Relaxed point defects in HfSc2Se4 (Cmmm)

Each is one defect in a periodic cell, named by the atoms that it adds and removes. Nearby atoms may have rearranged, and its site needn't be the most stable one. Unless it was free, the lattice is the bulk crystal's, which may come from another functional.

One interstitial O atom (Hf2OSc4Se8), relaxed in r2SCAN+rVV10 with the lattice free:
15
Lattice="7.732 0 -7.6794 11.598 -5.4055 -11.5191 -15.464 0 7.6794" pbc="T T T"
Se 11.601 -2.567 -11.715
Hf 3.869 -5.321 -11.302
O 3.869 -4.118 -9.592
Sc 5.598 -2.922 -9.592
Hf 3.869 -5.321 -7.882
Se 7.735 -2.72 -7.717
Se 3.869 -2.567 -7.469
Sc -1.865 -2.872 -5.753
Sc 1.87 -2.872 -5.753
Se 5.589 -0.246 -5.753
Se 0.003 -2.72 -3.788
Sc -5.592 -2.922 -1.913
Se -1.808 -0.114 -1.913
Se 1.813 -0.114 -1.913
Se -5.584 -0.246 1.927
